Relaxed surfaces of MgGa2O4 (Imma)

Miller indices refer to the conventional cell with roughly a = 5.8 Å, b = 5.9 Å, c = 8.3 Å. A slab's termination, or an adsorbate's site, needn't be the most stable one. Unless it was free, the lattice is the bulk crystal's, which may come from another functional.

A (110) slab (16 Ga, 8 Mg and 32 O atoms), relaxed in RPBE with the first 26 atoms held:
56
Lattice="8.4217 0 0 0 8.4768 0 0 0 22.796" pbc="T T F"
O 2.211 2.131 10.298
Ga 4.211 2.09 10.339
Mg 2.105 4.209 10.339
O 4.208 4.152 10.281
Ga 0 6.328 10.339
O 6.422 6.37 10.298
Mg 6.316 8.448 10.339
O 8.419 8.391 10.281
O 4.214 0.028 10.396
O 6.211 2.048 10.379
O 0.003 4.266 10.396
O 2 6.287 10.379
Ga 1.145 1.016 11.398
Ga 5.356 5.254 11.398
O 4.214 2.004 12.4
O 2 4.221 12.417
O 0.003 6.242 12.4
O 6.211 8.46 12.417
Mg 6.316 2.061 12.458
O 8.419 2.118 12.515
O 6.422 4.138 12.498
Ga 0 4.18 12.458
Mg 2.105 6.299 12.458
O 4.208 6.356 12.515
O 2.211 8.377 12.498
Ga 4.211 8.418 12.458
Ga 6.066 1.562 7.829
O 7.86 2.144 7.989
O 6.593 8.295 7.961
O 1.946 0.088 8.074
O 6.039 4.278 8.069
Mg 2.276 2.04 8.184
O 4.346 1.987 8.212
O 2.399 3.972 8.172
Mg 6.296 6.292 8.215
O 4.244 6.39 8.184
Ga 4.133 4.491 8.325
Ga 0.121 8.23 8.31
O 8.323 6.379 8.381
Ga 3.046 7.396 9.197
Ga 7.235 3.403 9.278
Ga 3.024 2.867 13.518
Ga 7.257 7.35 13.599
O 4.112 8.367 14.415
Ga 8.344 1.779 14.471
Ga 4.332 6.517 14.486
O 6.61 2.298 14.624
Mg 6.486 4.23 14.612
O 0.136 4.283 14.584
O 0.033 8.356 14.612
Mg 2.085 8.455 14.581
O 1.828 1.992 14.727
O 6.156 6.182 14.722
O 3.65 4.126 14.807
O 2.382 6.451 14.835
Ga 1.856 4.707 14.967

A (110) slab with H added as an adsorbate (16 Ga, 1 H, 8 Mg and 32 O atoms, net moment 1 μB), relaxed in RPBE with the first 29 atoms held:
57
Lattice="8.4217 0 0 0 8.4768 0 0 0 22.796" pbc="T T F"
Ga 6.066 1.562 6.579
O 7.86 2.144 6.739
O 6.593 8.295 6.711
O 1.946 0.088 6.824
O 6.039 4.278 6.819
Mg 2.276 2.04 6.934
O 2.399 3.972 6.922
O 4.244 6.39 6.934
O 4.346 1.987 6.962
Mg 6.296 6.292 6.965
Ga 4.133 4.491 7.075
O 8.323 6.379 7.131
Ga 0.121 8.23 7.06
Ga 3.046 7.396 7.947
Ga 7.235 3.403 8.028
O 2.211 2.131 9.048
O 4.208 4.152 9.031
O 6.422 6.37 9.048
O 8.419 8.391 9.031
O 4.214 0.028 9.146
O 6.211 2.048 9.129
Ga 4.211 2.09 9.089
Mg 2.105 4.209 9.089
O 0.003 4.266 9.146
Ga 0 6.328 9.089
O 2 6.287 9.129
Mg 6.316 8.448 9.089
Ga 1.145 1.016 10.148
Ga 5.356 5.254 10.148
O 6.226 0.013 11.206
O 4.225 2.024 11.185
Mg 6.307 2.071 11.21
O 8.407 2.145 11.211
O 1.978 4.235 11.217
Ga 8.41 4.224 11.212
O 8.417 6.242 11.189
Mg 2.096 6.33 11.2
O 4.19 6.329 11.193
O 6.423 4.134 11.259
O 2.175 8.396 11.253
Ga 4.207 8.435 11.263
Ga 3.125 3.138 12.33
Ga 7.289 7.397 12.377
Ga 0.123 1.941 13.15
Ga 4.316 6.281 13.169
O 4.109 8.186 13.21
O 8.372 4.018 13.311
Mg 6.254 4.239 13.318
Mg 2.113 8.444 13.331
O 0.047 0.039 13.382
O 6.555 2.197 13.418
O 4.211 4.301 13.391
O 2.223 6.334 13.437
O 2.016 2.06 13.473
O 6.246 6.239 13.452
H 6.056 1.451 13.793
Ga 1.366 4.903 14.251

A (110) slab with H added as an adsorbate (16 Ga, 1 H, 8 Mg and 32 O atoms, net moment 0.2 μB), relaxed in RPBE with the first 29 atoms held:
57
Lattice="8.4217 0 0 0 8.4768 0 0 0 22.796" pbc="T T F"
Ga 6.066 1.562 6.579
O 7.86 2.144 6.739
O 6.593 8.295 6.711
O 1.946 0.088 6.824
O 6.039 4.278 6.819
Mg 2.276 2.04 6.934
O 2.399 3.972 6.922
O 4.244 6.39 6.934
O 4.346 1.987 6.962
Mg 6.296 6.292 6.965
Ga 4.133 4.491 7.075
O 8.323 6.379 7.131
Ga 0.121 8.23 7.06
Ga 3.046 7.396 7.947
Ga 7.235 3.403 8.028
O 2.211 2.131 9.048
O 4.208 4.152 9.031
O 6.422 6.37 9.048
O 8.419 8.391 9.031
O 4.214 0.028 9.146
O 6.211 2.048 9.129
Ga 4.211 2.09 9.089
Mg 2.105 4.209 9.089
O 0.003 4.266 9.146
Ga 0 6.328 9.089
O 2 6.287 9.129
Mg 6.316 8.448 9.089
Ga 1.145 1.016 10.148
Ga 5.356 5.254 10.148
Mg 2.098 6.37 11.148
Ga 4.149 8.429 11.104
Mg 6.373 2.06 11.165
Ga 8.418 4.143 11.164
O 8.396 6.217 11.181
O 6.174 8.44 11.191
O 4.324 1.9 11.257
O 0.009 2.084 11.305
O 6.426 4.159 11.306
O 1.925 4.332 11.25
O 4.218 6.389 11.287
O 2.158 8.399 11.327
Ga 7.227 7.31 12.264
Ga 4.438 1.922 13.227
Ga 2.093 4.307 13.166
O 0.192 3.865 13.342
Ga 4.352 6.614 13.289
O 8.29 8.366 13.316
O 3.971 0.051 13.389
Ga 8.265 1.803 13.37
O 6.33 2.309 13.427
Mg 6.618 4.306 13.371
O 2.47 6.191 13.457
O 6.16 6.213 13.503
Mg 1.87 8.234 13.484
O 3.476 3.341 13.945
O 1.382 1.462 14.505
H 2.024 2.186 14.657

A (110) slab (16 Ga, 8 Mg and 32 O atoms), relaxed in RPBE with the first 29 atoms held:
56
Lattice="8.4217 0 0 0 8.4768 0 0 0 22.796" pbc="T T F"
Ga 6.066 1.562 6.579
O 7.86 2.144 6.739
O 6.593 8.295 6.711
O 1.946 0.088 6.824
O 6.039 4.278 6.819
Mg 2.276 2.04 6.934
O 2.399 3.972 6.922
O 4.244 6.39 6.934
O 4.346 1.987 6.962
Mg 6.296 6.292 6.965
Ga 4.133 4.491 7.075
O 8.323 6.379 7.131
Ga 0.121 8.23 7.06
Ga 3.046 7.396 7.947
Ga 7.235 3.403 8.028
O 2.211 2.131 9.048
O 4.208 4.152 9.031
O 6.422 6.37 9.048
O 8.419 8.391 9.031
O 4.214 0.028 9.146
O 6.211 2.048 9.129
Ga 4.211 2.09 9.089
Mg 2.105 4.209 9.089
O 0.003 4.266 9.146
Ga 0 6.328 9.089
O 2 6.287 9.129
Mg 6.316 8.448 9.089
Ga 1.145 1.016 10.148
Ga 5.356 5.254 10.148
O 4.255 1.992 11.136
Mg 2.105 6.391 11.146
O 0.009 2.15 11.201
Ga 8.378 4.192 11.222
O 0.007 6.221 11.183
O 4.183 6.31 11.221
O 2.19 8.412 11.235
Ga 4.235 8.414 11.228
O 6.237 8.443 11.189
Mg 6.318 2.05 11.343
O 1.988 4.241 11.34
O 6.397 4.161 11.299
Ga 3.113 2.848 12.303
Ga 7.266 7.356 12.391
Ga 8.394 1.843 13.206
Ga 4.313 6.443 13.202
O 4.115 8.319 13.151
Mg 2.089 8.447 13.332
O 6.623 2.281 13.387
O 0.108 4.196 13.367
Mg 6.456 4.224 13.41
O 0.048 8.403 13.356
O 1.888 1.992 13.476
O 3.721 4.174 13.542
Ga 1.85 4.703 13.549
O 6.155 6.184 13.484
O 2.354 6.45 13.522
